Relaxed point defects in Rb3Y3S2Se4 (Cmcm)

Each is one defect in a periodic cell, named by the atoms that it adds and removes. Nearby atoms may have rearranged, and its site needn't be the most stable one. Unless it was free, the lattice is the bulk crystal's, which may come from another functional.

One S vacancy (Rb18S11Se24Y18, charge +2), loosely relaxed in r2SCAN:
71
Lattice="6.2501 -10.8179 0 6.2501 10.8179 0 0 0 15.7227" pbc="T T T"
Y 6.252 -3.599 0.015
Y 4.234 -0.008 0.012
Y 8.27 -0.007 0.013
Y 6.251 3.589 0.042
Y 4.224 7.206 0.045
Y 8.278 7.208 0.043
S 6.251 -1.218 1.447
S 6.253 5.983 1.443
Se 4.153 -4.862 1.572
Se 8.35 -4.864 1.571
Se 2.043 -1.164 1.572
Se 10.461 -1.166 1.569
Se 4.093 2.444 1.56
Se 8.409 2.445 1.561
Rb 6.251 -6.054 4.042
Rb 4.257 -2.35 3.959
Rb 8.245 -2.35 3.959
Rb 6.251 1.103 3.96
Rb 2.034 1.231 4.039
Rb 10.468 1.231 4.038
Rb 4.284 4.873 3.985
Rb 8.219 4.874 3.986
Rb 6.252 8.28 3.984
Se 4.15 -4.794 6.29
Se 8.353 -4.795 6.29
Se 2.099 -1.2 6.291
Se 10.403 -1.2 6.29
Se 4.161 2.414 6.29
Se 8.342 2.413 6.29
S 6.251 -8.424 6.385
S 6.251 -1.214 6.42
S 6.251 5.994 6.446
Y 6.251 -10.813 7.865
Y 4.231 -7.211 7.865
Y 8.271 -7.211 7.866
Y 6.251 -3.595 7.867
Y 4.236 -0.003 7.869
Y 8.267 -0.002 7.87
Y 6.252 3.608 7.877
Y 4.231 7.211 7.873
Y 8.273 7.21 7.874
S 6.252 -5.995 9.295
S 6.252 1.214 9.309
S 6.253 8.449 9.301
Se 8.345 -2.409 9.45
Se 2.095 1.198 9.44
Se 10.408 1.199 9.441
Se 4.139 4.79 9.449
Se 8.364 4.789 9.45
Se 4.157 -2.409 9.45
Rb 4.291 -4.854 11.745
Rb 8.213 -4.853 11.746
Rb 2.009 -1.245 11.749
Rb 10.495 -1.246 11.748
Rb 6.253 6.142 11.667
Rb 6.252 -8.298 11.753
Rb 6.251 -1.096 11.785
Rb 4.272 2.312 11.756
Rb 8.233 2.312 11.757
Se 4.245 4.848 14.075
Se 8.261 4.848 14.076
Se 4.141 -2.424 14.181
Se 8.363 -2.423 14.181
Se 2.026 1.233 14.243
Se 10.481 1.234 14.247
S 6.252 8.322 14.217
S 6.253 1.222 14.327
S 6.253 -6.074 14.388
Y 2.255 3.742 15.532
Y 10.25 3.743 15.534
Y 6.254 10.537 15.54

One S vacancy (Rb18S11Se24Y18, charge +1, atomic moments summing to 0.4 μB), loosely relaxed in r2SCAN:
71
Lattice="6.2501 -10.8179 0 6.2501 10.8179 0 0 0 15.7227" pbc="T T T"
Y 6.251 -3.604 0.007
Y 4.23 -0.005 0.005
Y 8.273 -0.004 0.005
Y 6.252 3.589 0.026
Y 4.22 7.208 0.026
Y 8.282 7.209 0.023
S 6.252 -1.216 1.439
S 6.251 5.985 1.433
Se 4.159 -4.832 1.583
Se 8.347 -4.833 1.58
Se 2.073 -1.177 1.581
Se 10.43 -1.179 1.577
Se 4.122 2.428 1.57
Se 8.38 2.428 1.572
Rb 4.264 -2.345 3.944
Rb 8.239 -2.346 3.945
Rb 6.251 1.094 3.946
Rb 6.252 -6.105 3.976
Rb 1.989 1.258 3.97
Rb 10.512 1.257 3.97
Rb 4.279 4.871 3.959
Rb 8.225 4.872 3.959
Rb 6.252 8.289 3.957
Se 4.153 -4.798 6.288
Se 8.35 -4.799 6.288
Se 2.097 -1.193 6.288
Se 10.405 -1.193 6.287
Se 4.155 2.412 6.288
Se 8.349 2.411 6.287
S 6.25 -8.427 6.408
S 6.252 -1.215 6.426
S 6.252 5.995 6.437
Y 6.251 -10.813 7.863
Y 4.233 -7.212 7.862
Y 8.269 -7.213 7.864
Y 6.251 -3.601 7.864
Y 4.234 -0.002 7.865
Y 8.27 -0.001 7.866
Y 6.252 3.608 7.868
Y 4.232 7.212 7.866
Y 8.272 7.211 7.867
S 6.252 -5.993 9.294
S 6.252 1.219 9.301
S 6.253 8.44 9.298
Se 4.155 -2.411 9.442
Se 8.349 -2.411 9.441
Se 2.098 1.196 9.437
Se 10.406 1.197 9.438
Se 4.145 4.794 9.441
Se 8.358 4.794 9.443
Rb 6.252 6.128 11.739
Rb 6.253 -8.298 11.775
Rb 4.285 -4.859 11.767
Rb 8.219 -4.859 11.767
Rb 1.997 -1.252 11.769
Rb 10.509 -1.252 11.768
Rb 6.252 -1.093 11.787
Rb 4.266 2.324 11.775
Rb 8.238 2.326 11.776
Se 4.17 4.812 14.127
Se 8.335 4.815 14.129
Se 4.15 -2.417 14.16
Se 8.355 -2.416 14.16
Se 2.064 1.207 14.188
Se 10.441 1.209 14.19
S 6.251 -6.025 14.328
S 6.252 1.217 14.304
S 6.254 8.399 14.272
Y 4.135 -7.158 15.64
Y 2.116 3.66 15.639
Y 6.251 10.682 15.633

One Se vacancy (Rb18S12Se23Y18, charge +2), relaxed in r2SCAN:
71
Lattice="6.2501 -10.8179 0 6.2501 10.8179 0 0 0 15.7227" pbc="T T T"
Y 4.209 -7.225 0.044
Y 6.259 -3.61 0.04
Y 8.272 -0.01 0.018
Y 12.492 0.001 0.014
Y 4.234 7.216 0.013
Y 8.269 7.226 0.039
S 6.284 -8.393 1.421
S 6.207 -1.211 1.434
S 6.26 5.936 1.421
Se 8.363 -4.897 1.574
Se 4.148 -4.801 1.584
Se 10.403 -1.196 1.595
Se 2.169 -1.136 1.573
Se 8.27 2.44 1.577
Rb 6.226 -6.113 3.983
Rb 4.271 -2.37 3.984
Rb 8.23 -2.375 3.958
Rb 6.308 1.028 4.029
Rb 1.91 1.244 4.024
Rb 10.502 1.272 3.961
Rb 4.29 4.936 4.024
Rb 8.248 4.881 3.985
Rb 6.274 8.308 3.96
Se 4.156 2.408 6.212
Se 4.151 -4.801 6.301
Se 8.347 -4.8 6.284
Se 2.096 -1.196 6.284
Se 10.404 -1.196 6.276
Se 8.35 2.411 6.282
S 6.243 -8.433 6.426
S 6.256 -1.224 6.426
S 6.251 6.002 6.429
Y 4.226 -7.213 7.866
Y 8.275 -7.215 7.852
Y 6.25 -3.609 7.866
Y 4.23 0.001 7.853
Y 8.278 -0.004 7.867
Y 12.495 -0.006 7.87
Y 6.248 3.603 7.854
Y 4.229 7.218 7.869
Y 8.273 7.213 7.872
S 6.267 -6.009 9.293
S 6.245 1.219 9.289
S 6.25 8.43 9.308
Se 4.156 -2.391 9.442
Se 8.348 -2.413 9.447
Se 2.106 1.197 9.432
Se 10.402 1.192 9.448
Se 4.154 4.789 9.432
Se 8.328 4.791 9.441
Rb 6.251 -8.332 11.75
Rb 4.285 -4.877 11.669
Rb 8.254 -4.862 11.749
Rb 6.275 -1.079 11.747
Rb 8.227 2.325 11.748
Rb 10.514 -1.261 11.784
Rb 1.965 -1.244 11.755
Rb 4.272 2.341 11.753
Rb 6.223 6.137 11.752
Se 4.162 -2.507 14.082
Se 8.424 4.855 14.084
S 6.161 -5.956 14.231
Se 8.341 -2.428 14.181
Se 2.172 1.226 14.248
Se 10.392 1.201 14.179
Se 4.15 4.722 14.239
S 6.263 8.431 14.326
S 6.181 1.259 14.399
Y 6.456 3.729 15.55
Y 8.06 -7.1 15.552
Y 4.238 -0.249 15.554

One Se vacancy (Rb18S12Se23Y18, charge +1, atomic moments summing to 0.3 μB), loosely relaxed in r2SCAN:
71
Lattice="6.2501 -10.8179 0 6.2501 10.8179 0 0 0 15.7227" pbc="T T T"
Y 4.212 -7.225 0.027
Y 6.258 -3.609 0.022
Y 8.272 -0.005 0.008
Y 4.228 7.21 0.008
Y 8.267 7.221 0.023
Y 6.248 10.815 0.006
S 6.269 -8.409 1.425
S 6.232 -1.208 1.441
S 6.25 5.96 1.432
Se 8.36 -4.852 1.586
Se 4.15 -4.803 1.577
Se 2.13 -1.162 1.584
Se 10.404 -1.195 1.585
Se 8.306 2.424 1.583
Rb 8.233 -2.359 3.944
Rb 10.513 1.264 3.948
Rb 6.259 8.302 3.946
Rb 6.234 -6.116 3.958
Rb 4.27 -2.361 3.956
Rb 6.248 1.076 3.956
Rb 1.983 1.275 3.951
Rb 4.282 4.856 3.952
Rb 8.243 4.876 3.958
Se 4.152 -4.801 6.293
Se 8.352 -4.806 6.281
Se 2.098 -1.191 6.28
Se 10.404 -1.196 6.284
Se 4.155 2.408 6.257
Se 8.345 2.409 6.281
S 6.251 -8.433 6.421
S 6.252 -1.219 6.421
S 6.249 5.993 6.423
Y 4.23 -7.214 7.859
Y 8.272 -7.216 7.857
Y 6.251 -3.607 7.859
Y 4.232 -0.002 7.857
Y 8.273 -0.003 7.86
Y 6.25 3.604 7.857
Y 4.231 7.212 7.861
Y 8.271 7.211 7.862
Y 6.249 10.815 7.862
S 6.258 -6 9.292
S 6.249 1.218 9.29
S 6.253 8.429 9.297
Se 4.154 -2.405 9.437
Se 8.348 -2.415 9.437
Se 2.103 1.192 9.432
Se 10.402 1.193 9.438
Se 4.153 4.793 9.431
Se 8.34 4.794 9.436
Rb 4.273 -4.873 11.743
Rb 6.254 -8.319 11.767
Rb 8.246 -4.865 11.771
Rb 1.975 -1.253 11.774
Rb 10.517 -1.263 11.787
Rb 6.264 -1.085 11.766
Rb 4.271 2.341 11.774
Rb 8.229 2.333 11.77
Rb 6.232 6.127 11.77
Se 4.162 -2.428 14.139
Se 8.354 4.817 14.132
Se 8.344 -2.419 14.162
Se 2.131 1.209 14.191
Se 10.401 1.198 14.16
Se 4.151 4.766 14.186
S 6.232 -5.985 14.278
S 6.22 1.231 14.335
S 6.255 8.428 14.307
Y 8.183 -7.168 15.646
Y 4.231 -0.092 15.657
Y 6.325 3.646 15.653

One Rb vacancy (Rb17S12Se24Y18, charge -1), relaxed in r2SCAN:
71
Lattice="6.2501 -10.8179 0 6.2501 10.8179 0 0 0 15.7227" pbc="T T T"
Y 4.242 -7.205 -0.001
Y 6.251 -3.623 0.001
Y 4.218 7.206 0.002
Y 8.289 7.207 0.001
S 6.251 -8.442 1.368
S 6.252 -1.221 1.426
S 6.253 5.993 1.435
Se 4.16 -4.807 1.54
Se 8.344 -4.808 1.538
Se 2.102 -1.186 1.585
Se 10.402 -1.184 1.583
Se 4.158 2.41 1.566
Se 8.347 2.41 1.567
Rb 4.309 -2.436 3.926
Rb 8.193 -2.436 3.925
Rb 6.252 1.08 3.928
Rb 1.906 1.415 3.926
Rb 10.595 1.413 3.927
Rb 4.174 4.867 3.925
Rb 8.329 4.867 3.925
Rb 6.251 8.309 3.927
Se 4.155 -4.803 6.314
Se 8.344 -4.805 6.312
Se 2.101 -1.182 6.268
Se 10.399 -1.183 6.269
Se 4.153 2.414 6.287
Se 8.346 2.414 6.287
S 6.249 -1.221 6.424
S 6.249 5.994 6.416
S 6.25 -8.441 6.482
Y 6.25 -3.622 7.85
Y 6.25 -10.809 7.862
Y 4.242 -7.204 7.852
Y 8.256 -7.203 7.854
Y 4.227 -0.001 7.854
Y 8.272 -0.001 7.853
Y 6.25 3.612 7.856
Y 4.217 7.209 7.85
Y 8.282 7.21 7.851
S 6.249 -5.991 9.32
S 6.251 1.219 9.292
S 6.25 8.427 9.296
Se 4.156 -2.404 9.445
Se 8.345 -2.403 9.444
Se 2.11 1.19 9.449
Se 10.39 1.191 9.449
Se 4.159 4.798 9.446
Se 8.342 4.798 9.446
Rb 6.252 -8.308 11.786
Rb 4.263 -4.863 11.788
Rb 8.239 -4.863 11.787
Rb 1.981 -1.266 11.787
Rb 10.521 -1.266 11.788
Rb 6.251 -1.081 11.787
Rb 4.279 2.341 11.786
Rb 8.224 2.341 11.788
Rb 6.252 6.126 11.786
Se 4.158 -2.404 14.127
Se 8.347 -2.406 14.129
Se 2.112 1.189 14.123
Se 10.395 1.189 14.125
Se 4.162 4.796 14.127
Se 8.342 4.797 14.127
S 6.253 -5.995 14.257
S 6.251 1.215 14.284
S 6.253 8.423 14.28
Y 8.263 -7.207 15.72
Y 0.004 0.007 15.712
Y 4.227 -0.004 15.721
Y 8.276 -0.003 15.719
Y 6.253 3.61 15.718

One Y vacancy (Rb18S12Se24Y17, charge -3), relaxed in r2SCAN:
71
Lattice="6.2501 -10.8179 0 6.2501 10.8179 0 0 0 15.7227" pbc="T T T"
Y 4.287 -7.296 0.009
Y 8.218 -7.296 0.008
Y 6.252 -3.611 0.017
S 6.253 -1.22 1.409
Se 4.143 -4.805 1.546
Se 8.362 -4.804 1.546
S 6.253 5.985 1.475
S 6.252 -8.194 1.571
Se 2.227 -1.269 1.635
Se 10.278 -1.268 1.634
Se 4.177 2.422 1.612
Se 8.33 2.422 1.613
Rb 1.93 1.219 3.778
Rb 10.574 1.218 3.779
Rb 6.252 8.372 3.792
Rb 6.253 -6.025 3.894
Rb 4.327 -2.381 3.878
Rb 8.178 -2.38 3.878
Rb 6.253 1.047 3.866
Rb 4.246 4.893 3.872
Rb 8.259 4.893 3.871
Se 4.156 -4.794 6.315
Se 8.348 -4.794 6.315
Se 2.1 -1.195 6.282
Se 10.403 -1.194 6.282
Se 4.141 2.402 6.263
Se 8.362 2.402 6.262
S 6.251 -8.434 6.422
S 6.252 6.008 6.417
S 6.252 -1.227 6.455
Y 6.252 3.604 7.82
Y 4.238 -7.226 7.855
Y 8.266 -7.226 7.857
Y 6.251 -3.606 7.899
Y 0.001 -0.001 7.86
Y 4.22 -0.002 7.859
Y 8.284 0 7.86
Y 4.237 7.225 7.863
Y 8.267 7.225 7.864
S 6.252 -6.009 9.304
S 6.252 1.225 9.264
S 6.253 8.432 9.297
Se 2.101 1.193 9.437
Se 10.403 1.194 9.438
Se 4.156 4.792 9.404
Se 8.348 4.792 9.404
Se 4.142 -2.404 9.458
Se 8.362 -2.404 9.457
Rb 4.247 -4.896 11.848
Rb 8.259 -4.895 11.849
Rb 4.327 2.377 11.841
Rb 8.178 2.378 11.842
Rb 6.253 6.022 11.825
Rb 6.254 -8.375 11.928
Rb 1.932 -1.221 11.941
Rb 10.576 -1.221 11.941
Rb 6.253 -1.048 11.854
Se 4.177 -2.425 14.106
Se 8.33 -2.425 14.107
Se 2.228 1.266 14.086
Se 10.279 1.266 14.084
S 6.253 8.191 14.148
S 6.253 -5.988 14.245
Se 4.143 4.802 14.174
Se 8.364 4.802 14.173
S 6.253 1.218 14.311
Y 4.139 -0.002 15.721
Y 8.367 -0.001 15.721
Y 6.254 3.61 15.703
Y 4.288 7.294 15.712
Y 8.22 7.293 15.71

One Y vacancy (Rb18S12Se24Y17, charge -2, atomic moments summing to 0.6 μB), relaxed in r2SCAN:
71
Lattice="6.2501 -10.8179 0 6.2501 10.8179 0 0 0 15.7227" pbc="T T T"
Y 4.288 -7.257 0.047
Y 8.223 -7.253 0.04
Y 6.249 -3.595 0.009
Y 8.337 -0.006 0.004
S 6.246 -1.215 1.421
S 6.252 5.978 1.449
S 6.255 -8.162 1.591
Se 4.128 -4.766 1.558
Se 8.372 -4.767 1.561
Se 2.181 -1.252 1.584
Se 10.316 -1.262 1.592
Se 4.176 2.417 1.606
Se 8.333 2.413 1.61
Rb 1.934 1.235 3.812
Rb 10.575 1.229 3.812
Rb 6.251 8.346 3.816
Rb 6.25 -6.002 3.93
Rb 4.298 -2.348 3.906
Rb 8.198 -2.349 3.909
Rb 6.253 1.064 3.892
Rb 4.254 4.886 3.891
Rb 8.251 4.885 3.891
Se 4.154 -4.788 6.311
Se 8.349 -4.789 6.311
Se 2.094 -1.195 6.277
Se 10.409 -1.196 6.277
Se 4.142 2.4 6.262
Se 8.363 2.399 6.261
S 6.252 -8.431 6.422
S 6.252 6.007 6.417
S 6.252 -1.224 6.451
Y 6.254 3.602 7.821
Y 4.237 -7.224 7.854
Y 8.268 -7.223 7.855
Y 6.251 -3.604 7.898
Y 0.002 -0.002 7.86
Y 4.217 -0.002 7.859
Y 8.288 -0.002 7.86
Y 4.236 7.222 7.864
Y 8.269 7.222 7.866
S 6.253 -6.009 9.304
S 6.254 1.221 9.268
S 6.253 8.428 9.298
Se 2.096 1.194 9.441
Se 10.41 1.194 9.443
Se 4.155 4.787 9.408
Se 8.351 4.787 9.409
Se 4.142 -2.402 9.46
Se 8.362 -2.403 9.458
Rb 4.254 -4.887 11.829
Rb 8.252 -4.888 11.828
Rb 6.253 -1.066 11.827
Rb 4.308 2.347 11.81
Rb 8.208 2.346 11.814
Rb 6.255 5.999 11.791
Rb 6.253 -8.348 11.903
Rb 1.931 -1.231 11.907
Rb 10.571 -1.237 11.907
Se 4.172 -2.416 14.109
Se 8.33 -2.419 14.113
Se 10.325 1.249 14.137
Se 2.19 1.26 14.127
S 6.251 8.16 14.128
Se 4.133 4.765 14.159
Se 8.378 4.763 14.161
S 6.252 -5.981 14.27
S 6.259 1.213 14.299
Y 4.168 0.003 15.715
Y 6.257 3.593 15.711
Y 4.283 7.251 15.679
Y 8.218 7.254 15.672

One interstitial S atom (Rb18S13Se24Y18, charge -2), relaxed in r2SCAN:
73
Lattice="6.2501 -10.8179 0 6.2501 10.8179 0 0 0 15.7227" pbc="T T T"
Y 8.277 -7.211 0.55
S 5.984 -8.597 1.325
S 6.26 -1.21 1.398
S 6.293 6.018 1.36
Se 4.105 -4.772 1.493
Se 8.367 -4.43 1.487
Se 2.1 -1.258 1.489
Se 10.425 -1.178 1.538
Se 4.468 2.237 1.513
Se 8.369 2.414 1.542
S 8.293 -7.19 3.093
Rb 4.267 -2.341 3.876
Rb 8.247 -2.292 3.922
Rb 6.312 1.07 3.925
Rb 10.556 1.282 3.898
Rb 8.224 4.877 3.877
Rb 4.465 4.979 3.942
Rb 6.252 8.297 3.876
Rb 5.893 -5.924 4.021
Rb 1.986 0.893 3.993
Se 8.335 -4.751 6.315
Se 10.416 -1.188 6.296
Se 4.183 2.385 6.311
Se 8.359 2.427 6.297
Se 4.071 -4.752 6.397
Se 2.098 -1.272 6.386
S 6.243 -1.222 6.442
S 6.214 -8.447 6.47
S 6.274 6.01 6.497
Y 8.267 -7.208 7.794
Y 6.25 -10.808 7.888
Y 4.234 -7.212 7.893
Y 6.249 -3.603 7.891
Y 4.23 0.003 7.885
Y 8.272 0.002 7.864
Y 6.239 3.599 7.875
Y 4.213 7.21 7.875
Y 8.249 7.205 7.971
S 6.265 -5.997 9.298
S 6.261 1.214 9.303
S 6.218 8.442 9.342
Se 8.346 -2.401 9.448
Se 2.101 1.217 9.437
Se 4.133 4.791 9.432
Se 4.161 -2.401 9.488
Se 10.396 1.193 9.45
Se 8.338 4.774 9.485
Rb 4.317 -4.893 11.808
Rb 8.237 -4.906 11.845
Rb 10.522 -1.26 11.768
Rb 1.981 -1.198 11.815
Rb 6.257 -1.073 11.768
Rb 8.227 2.328 11.771
Rb 4.251 2.363 11.834
Rb 6.194 6.096 11.813
Rb 6.295 -8.275 11.85
Se 4.166 -2.41 14.041
Se 8.35 -2.361 14.019
Se 10.37 1.174 14.024
Se 8.351 4.793 14.038
S 6.301 1.191 14.168
Se 2.116 1.26 14.194
Se 4.113 4.77 14.2
S 6.255 8.426 14.178
S 6.3 -6.01 14.342
Y 6.245 -10.809 15.637
Y 4.236 -7.229 15.645
Y 6.272 -3.595 15.649
Y 4.252 0.004 15.649
Y 4.218 7.229 15.646
Y 8.275 7.205 15.62
Y 8.28 -0.002 15.676
Y 6.265 3.583 15.655

One interstitial S atom (Rb18S13Se24Y18, charge -1, atomic moments summing to 0.7 μB), loosely relaxed in r2SCAN:
73
Lattice="6.2501 -10.8179 0 6.2501 10.8179 0 0 0 15.7227" pbc="T T T"
Y 8.27 -7.226 0.244
S 6.072 -8.595 1.365
S 6.246 -1.244 1.392
S 6.267 5.985 1.383
Se 4.127 -4.803 1.515
Se 8.336 -4.442 1.486
Se 2.092 -1.24 1.529
Se 10.41 -1.212 1.537
Se 4.376 2.204 1.53
Se 8.358 2.384 1.563
S 8.372 -6.708 2.769
Rb 4.268 -2.335 3.891
Rb 6.3 1.036 3.929
Rb 1.998 1.228 3.899
Rb 10.52 1.212 3.905
Rb 8.25 4.882 3.9
Rb 6.255 8.316 3.899
Rb 8.232 -2.336 3.955
Rb 4.636 4.88 4.047
Rb 5.806 -6.146 4.072
Se 8.349 -4.784 6.3
Se 2.096 -1.192 6.308
Se 10.41 -1.192 6.298
Se 4.182 2.41 6.308
Se 8.357 2.433 6.29
Se 4.088 -4.736 6.381
S 6.25 -1.214 6.445
S 6.228 -8.428 6.457
S 6.295 6.036 6.513
Y 8.274 -7.198 7.838
Y 6.253 -10.801 7.876
Y 4.225 -7.199 7.898
Y 6.262 -3.598 7.884
Y 4.228 0.013 7.874
Y 8.277 0.007 7.871
Y 6.258 3.615 7.895
Y 4.217 7.217 7.884
Y 8.267 7.254 7.944
S 6.26 -5.991 9.308
S 6.26 1.222 9.304
S 6.229 8.459 9.334
Se 2.099 1.217 9.443
Se 4.17 -2.385 9.482
Se 8.348 -2.399 9.458
Se 10.401 1.204 9.451
Se 4.146 4.8 9.452
Se 8.348 4.806 9.481
Rb 6.267 -8.299 11.831
Rb 4.293 -4.901 11.804
Rb 8.232 -4.907 11.828
Rb 10.518 -1.266 11.78
Rb 1.97 -1.219 11.799
Rb 6.256 -1.083 11.784
Rb 4.258 2.342 11.821
Rb 8.228 2.329 11.787
Rb 6.223 6.096 11.814
Se 4.131 -2.441 14.065
Se 8.347 -2.406 14.061
Se 10.374 1.156 14.078
Se 8.345 4.77 14.101
Se 2.101 1.217 14.172
S 6.28 1.178 14.211
Se 4.125 4.755 14.191
S 6.261 8.403 14.213
S 6.274 -6.035 14.325
Y 6.215 -3.602 15.637
Y 4.223 -7.263 15.682
Y 4.236 -0.034 15.659
Y 8.266 -0.037 15.692
Y 6.256 3.549 15.692
Y 4.251 7.215 15.652
Y 8.266 7.185 15.674
Y 6.242 10.795 15.664

One interstitial Se atom (Rb18S12Se25Y18, charge -2), relaxed in r2SCAN:
73
Lattice="6.2501 -10.8179 0 6.2501 10.8179 0 0 0 15.7227" pbc="T T T"
Y 8.264 -7.22 0.023
S 6.231 -8.468 1.252
Se 4.059 -4.799 1.445
Se 2.062 -1.291 1.439
S 6.219 -1.247 1.424
S 6.242 5.983 1.383
Se 8.373 -4.727 1.47
Se 10.425 -1.164 1.538
Se 4.218 2.384 1.489
Se 8.384 2.401 1.544
Rb 2.626 0.743 3.845
Rb 6.165 -5.01 3.855
Rb 8.328 -2.181 3.935
Rb 6.388 1.086 3.927
Rb 4.166 4.819 3.94
Rb 4.114 -2.367 3.978
Rb 10.904 1.532 3.996
Rb 8.204 4.814 3.956
Rb 6.183 8.294 3.962
Se 7.63 -7.482 4.569
Se 8.352 -4.542 6.326
Se 10.393 -1.199 6.348
Se 4.332 2.279 6.293
Se 8.328 2.387 6.335
Se 4.048 -4.839 6.377
Se 2.006 -1.274 6.39
S 6.2 -1.248 6.411
S 6.225 5.976 6.448
S 5.87 -8.685 6.834
Y 8.108 -7.293 7.302
Y 6.219 -3.632 7.906
Y 4.19 -0.025 7.901
Y 8.238 -0.031 7.895
Y 6.197 3.575 7.897
Y 4.185 7.174 7.917
Y 8.214 7.159 7.932
Y 10.374 3.559 8.028
Y 12.42 -0.084 8.057
S 6.242 -6.007 9.246
S 6.22 1.171 9.345
Se 4.042 4.725 9.349
Se 2.1 1.205 9.401
S 6.204 8.333 9.427
Se 4.116 -2.441 9.488
Se 8.294 -2.424 9.503
Se 10.241 1.102 9.637
Se 8.251 4.778 9.556
Rb 6.261 -8.307 11.714
Rb 8.216 -4.93 11.72
Rb 4.238 2.35 11.727
Rb 4.275 -4.903 11.753
Rb 10.468 -1.335 11.807
Rb 1.962 -1.248 11.757
Rb 6.23 -1.091 11.77
Rb 8.133 2.314 11.811
Rb 6.141 6.056 11.769
Se 4.143 -2.425 14.07
Se 8.321 -2.412 14.107
Se 2.116 1.198 14.091
Se 10.365 1.167 14.072
Se 4.14 4.782 14.123
Se 8.33 4.766 14.062
S 6.26 -5.996 14.234
S 6.223 8.411 14.196
S 6.249 1.185 14.261
Y 6.234 -3.616 15.649
Y 12.491 0.009 15.639
Y 8.226 7.172 15.607
Y 4.241 -7.243 15.651
Y 4.221 -0.021 15.659
Y 8.272 -0.01 15.703
Y 6.263 3.593 15.683
Y 4.229 7.22 15.677

One interstitial Se atom (Rb18S12Se25Y18, charge -1, atomic moments summing to 0.6 μB), loosely relaxed in r2SCAN:
73
Lattice="6.2501 -10.8179 0 6.2501 10.8179 0 0 0 15.7227" pbc="T T T"
S 6.256 -8.455 1.311
Se 4.057 -4.794 1.441
Se 2.064 -1.293 1.441
S 6.222 -1.251 1.425
S 6.229 5.974 1.394
Se 8.372 -4.761 1.475
Se 10.421 -1.182 1.534
Se 4.192 2.389 1.498
Se 8.365 2.398 1.54
Rb 6.165 -5.026 3.817
Rb 2.5 0.81 3.801
Rb 4.136 -2.331 3.94
Rb 8.329 -2.207 3.926
Rb 6.351 1.095 3.918
Rb 8.207 4.831 3.929
Rb 6.198 8.269 3.937
Rb 10.756 1.426 3.951
Rb 4.086 4.766 3.955
Se 7.313 -7.577 4.885
Se 8.376 -4.588 6.327
Se 10.415 -1.204 6.335
Se 4.282 2.31 6.297
Se 8.336 2.403 6.316
Se 4.077 -4.82 6.354
Se 2.036 -1.257 6.363
S 6.226 -1.236 6.407
S 6.228 5.971 6.438
S 5.941 -8.671 6.776
Y 8.17 -7.252 7.562
Y 6.236 -3.606 7.89
Y 4.216 -0.023 7.887
Y 8.267 -0.018 7.876
Y 6.211 3.576 7.878
Y 4.205 7.183 7.901
Y 8.232 7.165 7.906
Y 10.374 3.605 7.984
Y 6.217 10.692 8.03
S 6.251 -5.999 9.251
S 6.243 1.179 9.319
Se 2.111 1.204 9.413
Se 4.067 4.738 9.369
S 6.227 8.335 9.406
Se 4.13 -2.435 9.464
Se 8.318 -2.411 9.477
Se 8.27 4.782 9.523
Se 10.317 1.141 9.555
Rb 6.259 -8.304 11.737
Rb 8.223 -4.904 11.739
Rb 4.263 2.344 11.746
Rb 4.27 -4.898 11.762
Rb 1.971 -1.259 11.767
Rb 10.478 -1.303 11.799
Rb 6.236 -1.092 11.772
Rb 8.171 2.303 11.795
Rb 6.165 6.062 11.781
Se 4.14 -2.429 14.073
Se 8.328 -2.418 14.109
Se 2.113 1.187 14.089
Se 10.372 1.171 14.085
Se 4.137 4.78 14.114
Se 8.334 4.752 14.07
S 6.253 -5.998 14.234
S 6.217 8.42 14.204
S 6.248 1.189 14.264
Y 6.231 -3.613 15.646
Y 8.216 7.164 15.607
Y 4.245 -7.246 15.669
Y 8.259 -7.228 15.704
Y 4.223 -0.028 15.659
Y 8.27 -0.015 15.701
Y 12.491 0.012 15.654
Y 6.253 3.596 15.68
Y 4.231 7.208 15.674

One interstitial Y atom (Rb18S12Se24Y19, charge +3), relaxed in r2SCAN:
73
Lattice="6.2501 -10.8179 0 6.2501 10.8179 0 0 0 15.7227" pbc="T T T"
Y 8.239 7.226 0.006
Y 8.192 -7.223 0.099
Y 6.17 -3.626 0.057
Y 10.395 -3.639 0.094
Y 4.147 -0.023 0.052
Y 6.148 3.593 0.092
S 6.141 -8.463 1.445
S 6.22 -1.208 1.387
Se 10.227 -1.135 1.468
Se 8.288 2.293 1.475
Se 4.059 -4.827 1.635
Se 2.008 -1.209 1.635
Se 8.4 -4.878 1.882
Se 4.087 2.56 1.888
S 5.981 5.883 1.857
Rb 6.081 -6.217 3.927
Rb 8.163 -2.225 3.925
Rb 4.629 -2.127 3.925
Rb 6.288 1.022 3.926
Rb 1.791 1.208 3.926
Rb 10.433 1.242 3.925
Rb 8.246 4.21 3.92
Rb 8.229 7.203 3.939
Rb 5.628 8.696 3.919
Y 4.132 4.812 3.969
Se 8.397 -4.89 5.978
Se 4.074 2.549 5.981
S 5.929 5.854 5.951
Se 4.058 -4.821 6.231
Se 2.013 -1.21 6.233
S 6.139 -8.467 6.413
Se 10.23 -1.137 6.382
Se 8.29 2.297 6.378
S 6.216 -1.211 6.471
Y 8.18 -7.231 7.774
Y 6.175 -3.627 7.803
Y 10.391 -3.636 7.763
Y 4.151 -0.012 7.806
Y 6.149 3.582 7.768
Y 12.398 -0.004 7.876
Y 10.404 3.57 7.876
Y 8.276 7.247 7.884
Y 8.175 -0.019 7.994
S 6.212 -5.982 9.208
S 6.177 8.347 9.194
Se 2.061 1.199 9.348
S 6.079 1.257 9.253
Se 4.074 4.787 9.311
Se 8.208 4.824 9.342
Se 8.267 -2.531 9.396
Se 4.097 -2.41 9.386
Se 10.343 1.194 9.51
Rb 6.244 -8.294 11.793
Rb 4.18 -4.894 11.801
Rb 8.185 -4.947 11.793
Rb 1.902 -1.253 11.803
Rb 10.44 -1.345 11.791
Rb 6.176 -1.115 11.802
Rb 4.162 2.385 11.793
Rb 8.102 2.396 11.794
Rb 6.121 6.084 11.794
Se 10.347 1.194 14.066
Se 8.265 -2.531 14.182
Se 4.081 -2.421 14.211
Se 2.063 1.206 14.237
Se 8.213 4.822 14.235
S 6.074 1.255 14.329
Se 4.071 4.786 14.262
S 6.215 -5.984 14.379
S 6.176 8.355 14.38
Y 8.174 -0.017 15.58
Y 12.4 -0.002 15.705
Y 10.403 3.568 15.705
